Relaxed structures from a DFT study of the reaction Si-C + HF → Si-F + H-C of one molecule with one Si-C bond in hydrogenated amorphous silicon carbonitride (SiCN:H) with 39% H (modelled as Si36N22C28H54)

They can include metastable forms, forms that only their symmetry keeps from distorting, and reference structures, such as a clean host or a free molecule. Many lattices were held, and may come from another functional. Learned potentials proposed many of the starting structures, and made any amorphous part.

A cell of the film after the reaction (28 C, 1 F, 55 H, 22 N and 36 Si atoms), relaxed in r2SCAN+rVV10:
142
Lattice="11.2074 -0.1609 0 -0.1613 11.5685 -0.4409 -0.002 -0.445 11.0987" pbc="T T T"
C 5.558 8.359 -0.267
C 1.016 7.936 -0.164
Si 3.83 2.141 0.018
F 0.982 3.186 -0.024
N 8.177 6.842 0.126
H 0.087 8.447 0.131
N 3.491 3.848 0.215
N 6.524 10.959 0.216
C 5.717 2.384 0.374
Si 4.716 6.861 0.431
Si 7.529 5.278 0.5
H 6.272 0.307 0.732
N 5.789 5.477 0.719
H 1.566 7.638 0.723
H 10.047 10.577 0.658
N 9.038 10.534 0.776
Si 2.857 11.024 0.831
H 8.629 7.325 0.9
Si 5.794 9.65 0.995
Si 4.983 3.999 1.097
N 3.242 1.182 1.317
H 6.029 1.813 1.259
H 0.635 11.266 1.383
N 4.279 10.216 1.654
H 3.074 8.057 1.787
H 0.216 2.148 1.919
C 1.411 10.73 1.936
C 3.729 7.203 1.954
N 7.043 9.099 2.039
H 1.12 9.674 2.009
H 9.313 4.601 2.12
C 8.22 4.667 2.124
H 3.11 6.32 2.146
H 7.837 3.66 2.345
Si 8.545 9.875 2.339
H 10.396 11.086 2.531
H 0.552 4.724 2.56
H 6.874 8.26 2.59
H 9.521 8.794 2.662
C 4.338 3.601 2.783
H 4.316 7.417 2.842
Si 3.5 1.917 2.914
H 3.633 4.403 3.036
H 7.914 5.321 2.95
H 5.742 1.209 3.327
Si 0.422 2.508 3.337
Si 4.449 10.702 3.331
N 0.468 4.229 3.443
H 5.103 3.596 3.562
Si 1.585 11.373 3.68
C 4.783 0.937 3.79
H 1.204 7.215 3.805
H 5.78 7.421 3.865
N 8.457 10.849 3.886
C 1.99 1.739 4.017
H 9.419 2.167 4.113
H 3.769 6.068 4.173
N 2.958 10.498 4.242
Si 10.204 -0.037 4.316
N 10.305 1.698 4.305
N 5.793 10.06 4.299
H 7.14 1.905 4.672
N 0.205 11.041 4.738
C 1.274 6.809 4.825
Si 0.514 5.087 4.943
H 5.078 4.728 4.954
H 9.383 5.7 4.973
Si 5.716 8.436 4.953
Si 7.102 11.071 5
Si 3.093 6.767 5.262
H 8.167 8.194 5.294
H 0.702 7.492 5.468
Si 4.982 1.265 5.603
C 6.839 1.352 5.571
C 10.004 5.09 5.641
Si 2.22 2.528 5.745
H 9.539 4.103 5.73
C 4.011 8.352 5.776
C 7.307 7.945 5.932
Si 3.385 10.153 5.88
N 1.52 4.122 5.987
H 7.265 4.529 5.969
H 7.257 6.852 6.036
C 4.002 2.638 6.418
Si 4.845 4.381 6.373
H 9.514 1.921 6.543
H 9.988 5.557 6.632
N 4.649 -0.095 6.715
C 6.695 4.149 6.828
Si 0.714 -0.222 6.881
C 1.187 1.54 6.909
C 3.617 5.794 6.881
C 7.266 10.66 6.894
H 0.291 2.149 7.029
Si 7.206 2.345 7.102
C 2.042 10.399 7.15
H 1.629 9.404 7.34
H 10.078 9.689 7.336
Si 2.012 4.967 7.435
Si 4.168 7.496 7.413
C 8.963 1.873 7.49
Si 7.172 8.872 7.545
C 10.305 10.744 7.554
H 6.996 4.763 7.684
H 1.014 6.051 7.66
H 1.8 1.605 7.801
Si 5.829 -0.164 8.003
N 5.653 8.143 8.027
Si 8.829 0.118 8.178
H 9.494 2.479 8.232
Si 4.387 2.28 8.261
C 6.113 1.607 8.453
H 10.764 10.72 8.558
N 3.257 8.123 8.797
H 0.681 8.761 8.755
Si 2.91 11.049 8.785
N 4.658 3.893 8.857
N 2.017 3.987 8.903
C 4.735 10.612 8.977
H 0.198 1.883 9.121
H 6.95 6.251 9.133
H 5.596 4.084 9.2
H 9.128 8.61 9.177
H 7.989 4.081 9.296
C 8.052 8.831 9.285
C 3.074 1.36 9.444
Si 4.798 8.796 9.368
Si 1.471 2.466 9.556
H 3.343 6.658 9.689
Si 1.823 8.605 9.685
Si 3.394 4.372 9.914
C 8.392 0.449 10.019
Si 7.025 1.875 10.095
Si 7.236 7.337 10.108
H 5.148 -0.349 10.289
C 7.954 3.552 10.257
N 2.35 10.175 10.28
H 9.306 0.911 10.435
N 3.529 5.944 10.398
H 0.72 6.576 10.405
H 9.013 3.314 10.458
Si 8.009 10.386 10.491

A cell of the film with the gas or its products, at a minimum along the reaction's path (28 C, 1 F, 55 H, 22 N and 36 Si atoms), relaxed in r2SCAN+rVV10:
142
Lattice="11.2505 -0.0813 -0.3651 -0.0861 11.3931 0.3412 -0.3669 0.3356 11.7494" pbc="T T T"
Si 7.244 0.292 -0.128
H 9.198 2.787 0.048
C 9.476 3.849 0.079
Si 10.938 8.042 0.135
H 0.142 5.888 0.291
Si 3.977 6.316 0.363
Si 2.502 8.696 0.374
Si 5.425 8.99 0.395
H 9.25 9.623 0.514
N 9.441 8.644 0.703
Si 8.131 7.504 0.949
N 0.966 9.274 0.888
H 9.565 4.143 1.126
N -0.028 6.48 1.104
N 2.618 7.134 1.08
N 3.907 9.48 1.214
F 4.646 0.573 1.311
H 6 5.141 1.257
H 4.18 11.078 1.42
C 5.152 5.664 1.714
C 6.58 8.326 1.678
H 8.738 0.048 1.763
H 9.64 6.197 2.046
C 7.564 11.353 1.992
H 7.212 0.793 2.215
Si 1.324 6.692 2.156
H 4.575 4.908 2.266
N 8.713 6.555 2.291
Si 0.898 9.533 2.586
H 9.284 9.348 2.795
Si 7.043 9.764 2.843
H -0.078 10.612 2.821
Si 5.724 7.044 2.864
H 10.957 4.579 3.015
Si 3.92 9.24 3.029
N 0.507 7.942 3.133
H 2.122 1.048 3.252
N 2.094 5.651 3.267
H 4.16 2.938 3.394
N 2.381 9.874 3.425
H 9.663 1.04 3.59
H 9.356 4.151 3.601
H 1.717 4.782 3.64
N 4.187 7.587 3.607
C 8.618 9.201 3.665
C 5.413 10.118 3.76
H 5.268 11.204 3.794
C 10.421 4.166 3.871
Si 8.578 7.334 3.866
H 10.737 3.129 3.999
N 6.898 6.949 4.167
C 1.886 0.88 4.308
H 5.287 2.016 4.408
C 4.43 2.703 4.431
C 9.34 0.619 4.547
H 0.877 1.273 4.474
Si 3.027 6.556 4.452
H 6.033 4.895 4.602
H 8.283 0.881 4.689
Si 0.302 7.967 4.848
H 5.47 9.753 4.794
Si 9.511 10.157 4.965
Si 1.786 10.48 4.954
H 6.52 6.888 5.107
C 10.008 6.953 5.135
H 9.905 1.118 5.345
Si 2.982 1.954 5.309
C 0.075 9.802 5.346
Si 4.956 4.244 5.358
Si 10.498 5.168 5.444
N 1.89 7.463 5.414
N 1.885 3.244 5.572
N 3.615 5.371 5.585
H 0.972 2.884 5.839
H 8.25 4.528 6.134
Si 2.288 4.601 6.515
C 9.247 4.454 6.593
H 7.893 9.242 6.573
C 8.974 9.462 6.625
C 2.422 9.984 6.634
N 0.73 5.252 6.735
H 5.021 10.706 6.719
H 6.401 2.95 6.798
H 9.456 3.388 6.77
N 3.539 1.345 6.876
Si 9.881 7.818 6.863
C 5.574 3.646 7.026
Si 2.105 8.084 7.009
H 6.749 6.039 7.114
Si 0.615 9.991 7.164
Si 3.73 10.991 7.411
H 0.657 5.949 7.482
H 8.891 0.551 7.584
H 4.247 7.457 7.665
C 0.417 8.227 7.827
Si 4.209 2.678 7.863
H 6.389 8.333 7.982
Si 6.33 4.991 8.104
Si 9.284 10.542 8.111
C 3.008 4.133 8.168
N 9.018 7.004 8.172
C 3.303 7.423 8.231
Si 9.231 5.259 8.267
H 6.387 11.151 8.448
H 2.135 3.777 8.741
C -0.092 10.679 8.753
N 6.022 8.555 8.908
H 10.521 4.96 8.964
H 6.044 1.793 9.079
H 7.967 3.417 9.136
Si 3.573 5.689 9.098
N 3.842 10.435 9.053
C 7.801 4.506 9.15
N 5.31 5.806 9.247
H 0.217 11.639 9.175
C 4.977 1.865 9.325
Si 0.439 8.976 9.541
C 8.401 9.758 9.548
Si 6.589 10.116 9.491
Si 3.5 8.755 9.575
Si 8.849 7.92 9.684
H 2.184 1.233 9.821
Si 5.915 7.243 10.053
H 4.911 2.548 10.181
N 10.518 8.148 10.199
Si 4.231 11.626 10.275
N 1.967 8.967 10.393
H 8.906 10.234 10.391
C 2.714 0.841 10.703
H 8.166 0.699 10.854
Si 7.731 5.076 10.93
C 2.935 5.436 10.851
H 1.837 5.471 10.881
C 7.628 6.992 10.919
C 4.504 7.961 11.028
H 3.22 4.396 11.071
C 5.716 10.737 11.095
H 10.086 4.274 11.346
H 2.891 1.673 11.387
H 6.338 1.998 11.547
H 1.945 11.533 11.524
H 6.488 4.575 11.568

A cell of the film with the gas or its products, at a minimum along the reaction's path (28 C, 1 F, 55 H, 22 N and 36 Si atoms), relaxed in r2SCAN+rVV10:
142
Lattice="11.2505 -0.0813 -0.3651 -0.0861 11.3931 0.3412 -0.3669 0.3356 11.7494" pbc="T T T"
Si 6.935 0.386 -0.018
H 9.046 2.818 0.031
Si 10.841 7.996 0.04
C 9.352 3.872 0.054
H 3.471 0.764 0.245
H 5.937 1.458 0.234
H 0.052 5.845 0.231
Si 2.37 8.61 0.237
Si 3.937 6.315 0.3
Si 5.324 9.014 0.338
H 9.227 9.64 0.515
N 9.363 8.639 0.603
N 11.121 6.362 0.673
N 0.858 9.219 0.786
N 2.494 7.049 0.95
Si 8.031 7.551 0.898
N 3.733 9.371 0.998
H 9.438 4.175 1.097
H 5.959 5.226 1.306
H 8.737 0.017 1.589
C 5.089 5.757 1.713
C 6.499 8.445 1.685
H 9.539 6.191 1.901
C 7.554 11.382 1.999
Si 1.24 6.666 2.079
N 8.622 6.545 2.196
H 7.369 0.845 2.29
H 4.514 5.015 2.285
H 10.995 10.493 2.317
Si 0.737 9.507 2.474
H 9.475 9.21 2.696
Si 3.668 9.336 2.723
Si 5.671 7.175 2.826
Si 7.168 9.791 2.926
F 4.624 10.636 2.912
H 10.986 4.537 2.982
N 0.416 7.912 3.06
H 2.137 1.06 3.174
N 2.09 5.714 3.216
H 4.167 2.967 3.319
N 2.194 9.893 3.293
H 9.839 0.985 3.465
H 9.346 4.2 3.525
N 4.145 7.82 3.526
C 8.773 9.145 3.528
H 1.814 4.813 3.603
C 10.403 4.161 3.825
Si 8.567 7.311 3.784
H 10.653 3.107 3.967
N 6.869 6.988 4.103
C 1.897 0.902 4.231
H 5.303 2.05 4.331
C 9.456 0.625 4.426
H 0.891 1.31 4.38
C 4.442 2.733 4.356
Si 3.018 6.666 4.368
H 6.079 4.899 4.542
H 8.446 1.027 4.555
C 6.376 10.069 4.628
H 5.344 10.364 4.736
Si 0.263 7.969 4.781
Si 9.526 10.147 4.875
Si 1.739 10.497 4.87
H 6.523 6.882 5.051
C 9.978 6.936 5.073
H 6.962 10.862 5.11
H 10.078 1.068 5.218
Si 2.987 1.986 5.228
H 6.513 9.165 5.22
Si 4.966 4.283 5.276
N 1.862 7.505 5.342
C 0.064 9.808 5.282
N 1.914 3.309 5.436
Si 10.49 5.166 5.394
N 3.645 5.454 5.475
H 0.985 2.973 5.68
H 8.263 4.488 6.101
Si 2.308 4.659 6.399
H 7.896 9.255 6.527
C 8.97 9.474 6.546
C 9.26 4.449 6.565
C 2.397 10.014 6.561
H 6.378 2.97 6.723
N 0.738 5.272 6.652
N 3.501 1.387 6.812
H 9.492 3.392 6.768
Si 9.844 7.822 6.784
H 4.989 10.738 6.776
Si 2.076 8.114 6.941
C 5.552 3.667 6.955
H 6.753 6.039 7.006
Si 0.586 10.002 7.094
H 0.662 5.958 7.407
Si 3.672 11.033 7.389
H 8.87 0.574 7.469
H 4.216 7.487 7.581
C 0.378 8.224 7.737
Si 4.182 2.709 7.797
H 6.24 8.47 7.904
Si 6.315 5.019 8.015
Si 9.26 10.567 8.026
C 2.996 4.178 8.063
N 8.953 7.032 8.09
Si 9.203 5.293 8.221
C 3.278 7.457 8.155
H 6.331 11.231 8.451
H 2.097 3.838 8.607
C -0.124 10.677 8.689
H 10.49 5.031 8.941
N 5.952 8.644 8.868
H 5.985 1.797 9.024
Si 3.557 5.719 9.012
N 3.721 10.499 9.046
H 7.932 3.451 9.088
C 7.766 4.539 9.093
N 5.291 5.858 9.128
H 0.216 11.617 9.134
C 4.922 1.894 9.28
Si 0.369 8.947 9.445
Si 3.454 8.78 9.513
C 8.365 9.812 9.481
Si 6.554 10.185 9.477
Si 8.773 7.952 9.602
Si 4.257 0.269 9.931
Si 5.861 7.285 9.967
H 4.878 2.602 10.118
N 10.445 8.119 10.105
N 1.885 8.913 10.277
H 8.897 10.269 10.322
H 2.437 1.775 10.496
H 1.884 5.326 10.842
C 2.979 5.4 10.778
H 7.643 1.318 10.878
Si 7.643 5.117 10.869
C 7.548 7.036 10.851
C 2.806 0.854 10.97
H 3.369 4.387 10.963
C 4.463 7.961 10.963
C 5.654 10.759 11.073
H 9.969 4.264 11.33
H 1.884 11.548 11.363
H 6.375 4.627 11.476

A cell of the film after the reaction (28 C, 1 F, 55 H, 22 N and 36 Si atoms), relaxed in r2SCAN+rVV10:
142
Lattice="11.2505 -0.0813 -0.3651 -0.0861 11.3931 0.3412 -0.3669 0.3356 11.7494" pbc="T T T"
Si 6.961 0.393 -0.075
H 9.029 2.8 0.047
Si 10.837 7.968 0.048
C 9.336 3.855 0.071
H 3.466 0.752 0.239
H 0.055 5.819 0.241
H 5.944 1.411 0.302
Si 3.94 6.317 0.32
Si 2.365 8.606 0.252
Si 5.32 9.022 0.349
H 9.22 9.605 0.493
N 9.362 8.61 0.615
N 11.119 6.336 0.682
N 0.846 9.2 0.795
Si 8.02 7.54 0.914
N 2.493 7.046 0.967
N 3.728 9.371 1.018
H 9.422 4.156 1.115
H 5.979 5.258 1.325
C 5.107 5.783 1.734
C 6.503 8.476 1.698
H 8.826 11.246 1.652
C 7.749 11.354 1.844
H 9.498 6.159 1.944
H 7.75 0.854 2.136
Si 1.234 6.65 2.091
N 8.587 6.537 2.228
H 4.542 5.036 2.31
H 10.977 10.475 2.322
Si 0.714 9.486 2.482
H 9.527 9.162 2.712
Si 3.641 9.311 2.744
Si 5.669 7.21 2.853
Si 7.253 9.852 2.869
H 10.965 4.542 2.99
F 4.589 10.585 3.004
N 0.4 7.889 3.07
H 2.194 1.021 3.168
N 2.086 5.696 3.225
H 4.153 2.995 3.325
N 2.165 9.868 3.301
H 9.835 0.972 3.476
H 9.334 4.175 3.541
N 4.126 7.808 3.547
C 8.803 9.139 3.524
H 1.802 4.797 3.614
C 10.393 4.152 3.834
Si 8.552 7.324 3.81
H 10.663 3.102 3.969
N 6.847 7.075 4.15
C 1.921 0.888 4.221
H 0.917 1.312 4.33
H 5.309 2.081 4.316
C 9.45 0.615 4.437
C 4.441 2.752 4.357
Si 3.005 6.65 4.383
H 5.945 11.36 4.424
C 6.429 10.387 4.49
H 8.434 1.001 4.564
H 6.07 4.931 4.568
Si 0.253 7.956 4.792
H 5.689 9.676 4.862
Si 9.53 10.138 4.882
Si 1.733 10.485 4.877
C 9.967 6.926 5.088
H 6.5 6.962 5.097
H 10.068 1.064 5.228
Si 2.996 1.979 5.229
Si 4.961 4.292 5.291
C 0.061 9.798 5.296
H 7.185 10.471 5.268
Si 10.476 5.154 5.405
N 1.847 7.488 5.355
N 1.91 3.291 5.451
N 3.63 5.447 5.496
H 0.986 2.945 5.699
H 8.248 4.482 6.113
Si 2.295 4.643 6.416
H 7.883 9.196 6.517
C 8.953 9.449 6.547
C 9.245 4.438 6.576
C 2.391 10 6.568
H 6.369 2.967 6.731
N 0.724 5.253 6.664
N 3.512 1.373 6.809
H 9.474 3.379 6.774
Si 9.839 7.805 6.797
H 4.985 10.71 6.751
C 5.543 3.664 6.965
H 6.743 6.035 7.026
Si 2.067 8.099 6.952
Si 0.582 9.99 7.104
H 0.648 5.935 7.424
Si 3.676 11.015 7.381
H 8.851 0.552 7.47
H 4.208 7.472 7.601
C 0.371 8.213 7.75
Si 4.176 2.7 7.803
H 6.253 8.438 7.913
Si 6.305 5.012 8.031
Si 9.241 10.545 8.028
C 2.985 4.164 8.08
N 8.945 7.017 8.104
Si 9.192 5.278 8.234
C 3.267 7.444 8.171
H 6.329 11.21 8.443
H 2.089 3.819 8.625
C -0.141 10.662 8.694
N 5.951 8.623 8.871
H 5.977 1.778 9.011
H 10.48 5.013 8.951
Si 3.547 5.706 9.032
N 3.72 10.485 9.041
H 7.918 3.438 9.101
C 7.755 4.527 9.107
N 5.28 5.846 9.147
H 0.187 11.607 9.139
C 4.918 1.882 9.28
Si 3.443 8.772 9.523
Si 0.36 8.937 9.456
C 8.356 9.796 9.491
Si 6.545 10.167 9.474
Si 8.764 7.936 9.617
Si 4.25 0.258 9.925
Si 5.852 7.275 9.981
H 4.887 2.587 10.123
N 10.438 8.1 10.113
N 1.877 8.911 10.29
H 8.89 10.262 10.326
H 2.431 1.764 10.492
H 7.563 1.391 10.748
C 2.984 5.391 10.805
Si 7.629 5.102 10.883
H 1.891 5.305 10.881
C 7.536 7.021 10.868
C 2.799 0.842 10.964
H 3.387 4.383 10.989
C 4.458 7.964 10.976
C 5.648 10.754 11.064
H 9.954 4.246 11.349
H 1.876 11.538 11.359
H 6.361 4.612 11.489

A cell of the film with the gas or its products, at a minimum along the reaction's path (28 C, 1 F, 55 H, 22 N and 36 Si atoms), relaxed in r2SCAN+rVV10:
142
Lattice="11.2505 -0.0813 -0.3651 -0.0861 11.3931 0.3412 -0.3669 0.3356 11.7494" pbc="T T T"
Si 7.254 0.314 -0.166
H 9.215 2.802 0.013
C 9.494 3.865 0.043
Si 10.957 8.057 0.099
H 0.161 5.903 0.254
Si 3.996 6.331 0.325
Si 2.52 8.712 0.337
Si 5.442 9.006 0.357
H 9.268 9.637 0.477
N 9.46 8.659 0.667
Si 8.149 7.519 0.911
N 0.985 9.289 0.851
N 2.637 7.149 1.042
H 9.583 4.16 1.089
N -0.009 6.495 1.067
H 6.019 5.157 1.22
N 3.924 9.496 1.177
F 4.618 0.605 1.288
H 4.175 11.103 1.389
C 6.599 8.341 1.64
H 8.768 0.046 1.708
C 5.17 5.68 1.677
C 7.592 11.364 1.947
H 9.658 6.211 2.009
Si 1.343 6.707 2.119
H 7.257 0.807 2.179
H 4.594 4.924 2.229
N 8.731 6.569 2.254
Si 0.917 9.548 2.549
Si 5.743 7.06 2.826
H 9.304 9.361 2.759
Si 7.064 9.779 2.802
H -0.059 10.627 2.784
H 10.976 4.595 2.978
Si 3.939 9.258 2.991
N 0.526 7.957 3.096
H 2.141 1.063 3.214
N 2.114 5.667 3.229
H 4.179 2.954 3.355
N 2.4 9.889 3.388
H 9.68 1.053 3.55
H 9.376 4.166 3.564
H 1.738 4.798 3.603
N 4.206 7.605 3.57
C 8.637 9.215 3.627
C 5.433 10.138 3.718
H 5.288 11.223 3.748
C 10.441 4.181 3.834
Si 8.597 7.349 3.829
H 10.758 3.145 3.962
N 6.916 6.965 4.13
C 1.905 0.895 4.27
H 0.896 1.289 4.436
H 5.307 2.032 4.369
C 4.45 2.719 4.393
Si 3.047 6.572 4.414
C 9.357 0.633 4.508
H 6.053 4.91 4.563
H 8.301 0.896 4.651
Si 0.321 7.982 4.811
H 5.492 9.776 4.753
Si 9.53 10.172 4.927
Si 1.804 10.495 4.917
H 6.537 6.906 5.07
C 10.026 6.968 5.098
H 9.924 1.134 5.304
Si 3.002 1.969 5.27
Si 4.976 4.259 5.319
C 0.093 9.818 5.308
Si 10.518 5.184 5.407
N 1.909 7.479 5.377
N 1.906 3.26 5.535
N 3.635 5.387 5.547
H 0.992 2.899 5.802
H 8.27 4.543 6.098
Si 2.309 4.617 6.477
H 7.912 9.258 6.536
C 9.267 4.47 6.557
C 8.992 9.477 6.588
C 2.441 10 6.596
H 9.476 3.403 6.735
N 0.75 5.268 6.698
H 5.041 10.719 6.68
N 3.56 1.36 6.837
H 6.422 2.966 6.759
Si 9.9 7.834 6.826
C 5.594 3.662 6.987
Si 2.124 8.099 6.972
H 6.769 6.055 7.076
Si 0.634 10.007 7.126
H 0.677 5.965 7.444
Si 3.75 11.005 7.372
H 8.911 0.567 7.546
H 4.266 7.473 7.628
Si 4.23 2.693 7.824
C 0.436 8.243 7.79
H 6.412 8.35 7.945
C 3.028 4.148 8.129
Si 6.35 5.007 8.066
N 9.036 7.021 8.136
Si 9.303 10.558 8.074
Si 9.25 5.276 8.23
C 3.322 7.438 8.193
H 6.406 11.168 8.411
H 2.156 3.792 8.703
C -0.073 10.694 8.716
H 0.322 0.262 8.797
H 10.541 4.977 8.928
N 6.043 8.571 8.871
H 6.064 1.807 9.041
N 3.862 10.449 9.013
H 7.987 3.433 9.098
C 7.821 4.521 9.113
Si 3.593 5.705 9.06
N 5.329 5.822 9.208
C 4.997 1.88 9.286
Si 3.518 8.77 9.537
Si 0.458 8.992 9.504
C 8.421 9.776 9.512
Si 6.608 10.133 9.455
Si 8.867 7.937 9.648
H 2.2 1.245 9.771
Si 5.934 7.259 10.016
H 4.93 2.563 10.141
N 10.537 8.164 10.162
Si 4.248 11.641 10.235
N 1.986 8.983 10.356
H 8.927 10.253 10.355
C 2.728 0.857 10.657
H 8.166 0.743 10.802
H 1.857 5.484 10.844
C 2.955 5.451 10.813
Si 7.75 5.092 10.892
C 7.647 7.008 10.882
H 3.241 4.411 11.034
C 4.523 7.977 10.99
C 5.732 10.754 11.057
H 2.903 1.692 11.338
H 10.104 4.288 11.309
H 6.327 2.013 11.529
H 6.506 4.591 11.53
H 1.96 11.55 11.479

A cell of the film after the reaction (28 C, 1 F, 55 H, 22 N and 36 Si atoms), relaxed in r2SCAN+rVV10:
142
Lattice="11.2505 -0.0813 -0.3651 -0.0861 11.3931 0.3412 -0.3669 0.3356 11.7494" pbc="T T T"
Si 7.669 0.099 -0.035
H 9.266 2.817 0.041
C 9.541 3.88 0.062
Si 11.016 8.012 0.143
H 9.039 11.236 0.088
H 0.21 5.859 0.315
Si 4.047 6.316 0.379
Si 2.583 8.67 0.417
Si 5.52 8.952 0.461
H 9.355 9.603 0.506
N 9.521 8.618 0.697
N 1.037 9.251 0.904
Si 8.203 7.507 0.963
H 9.645 4.183 1.104
N 0.027 6.452 1.124
N 2.655 7.078 1.078
H 6.073 5.136 1.273
N 4.011 9.332 1.268
C 5.225 5.659 1.731
C 6.661 8.304 1.742
C 7.293 0.081 1.763
H 6.317 0.578 1.86
H 9.73 6.211 2.048
Si 1.383 6.663 2.172
H 8.009 0.682 2.332
H 4.64 4.902 2.275
N 8.794 6.548 2.293
Si 0.963 9.521 2.594
H 9.309 9.413 2.732
H -0.016 10.599 2.824
Si 5.795 7.031 2.899
Si 7.042 9.769 2.916
H 11.01 4.558 2.986
Si 3.98 9.225 3.03
N 0.582 7.927 3.144
H 2.161 1.07 3.27
N 2.147 5.637 3.3
H 4.245 2.962 3.423
N 2.445 9.869 3.433
H 9.805 1.036 3.593
H 9.404 4.137 3.561
N 4.253 7.565 3.625
C 8.683 9.252 3.628
H 1.78 4.766 3.676
C 10.466 4.154 3.841
Si 8.652 7.361 3.848
C 5.437 10.049 3.889
H 10.781 3.119 3.986
H 5.314 11.13 4.025
N 6.984 6.96 4.193
C 1.953 0.885 4.329
H 5.364 2.018 4.437
H 0.943 1.265 4.518
C 4.507 2.705 4.458
Si 3.102 6.554 4.459
C 9.467 0.626 4.551
H 8.42 0.922 4.699
H 6.127 4.879 4.66
Si 0.384 7.958 4.853
H 5.446 9.588 4.884
Si 9.598 10.158 4.944
Si 1.865 10.482 4.958
H 6.653 6.807 5.14
C 10.073 6.96 5.115
H 10.051 1.109 5.346
Si 3.047 1.968 5.325
C 0.156 9.793 5.342
Si 5.027 4.242 5.396
Si 10.535 5.168 5.407
N 1.975 7.47 5.431
N 1.95 3.259 5.57
N 3.69 5.372 5.59
H 1.026 2.908 5.809
H 8.287 4.526 6.111
Si 2.333 4.635 6.494
H 7.955 9.198 6.513
C 9.287 4.447 6.56
C 9.03 9.433 6.577
C 2.496 10.014 6.65
H 9.497 3.377 6.721
N 0.764 5.261 6.694
Si 9.953 7.803 6.846
N 3.602 1.39 6.905
H 6.439 2.926 6.868
H 5.096 10.686 6.922
Si 2.186 8.107 7.018
C 5.629 3.646 7.079
H 6.812 6.039 7.093
Si 0.679 9.976 7.156
H 0.697 5.986 7.416
H 8.957 0.515 7.547
Si 3.764 11.038 7.485
H 4.319 7.533 7.69
C 0.491 8.208 7.825
Si 4.218 2.761 7.905
H 6.277 8.434 7.957
C 3.039 4.23 8.148
Si 6.394 5.015 8.109
Si 9.343 10.5 8.057
Si 9.296 5.237 8.242
N 9.096 6.983 8.157
C 3.381 7.507 8.261
H 6.45 11.243 8.582
H 2.168 3.898 8.732
C -0.056 10.631 8.724
H 1.277 1.85 8.836
H 10.588 4.915 8.925
N 5.996 8.64 8.918
H 7.995 3.422 9.134
C 7.861 4.515 9.143
Si 3.634 5.761 9.092
H 0.188 11.607 9.12
N 5.374 5.852 9.228
N 3.695 10.619 9.192
H 5.645 1.508 9.377
C 4.647 1.939 9.492
Si 0.502 8.953 9.548
C 8.497 9.715 9.489
Si 6.715 10.119 9.514
Si 3.554 8.84 9.634
Si 8.931 7.893 9.671
Si 3.341 0.654 9.787
C 1.696 1.539 9.794
Si 5.961 7.283 10.048
N 10.591 8.108 10.205
H 4.683 2.655 10.323
H 9.003 10.189 10.335
H 0.961 0.971 10.371
H 1.909 2.446 10.379
N 2.011 8.967 10.434
C 3.027 5.447 10.845
Si 7.785 5.093 10.917
H 1.929 5.444 10.896
C 7.676 7.01 10.904
H 5.297 11.297 10.931
H 3.352 4.412 11.03
C 4.57 7.976 11.049
H 7.104 1.777 11.102
C 6.091 10.601 11.206
H 10.143 4.303 11.312
F 3.377 0.367 11.371
H 6.546 4.571 11.552
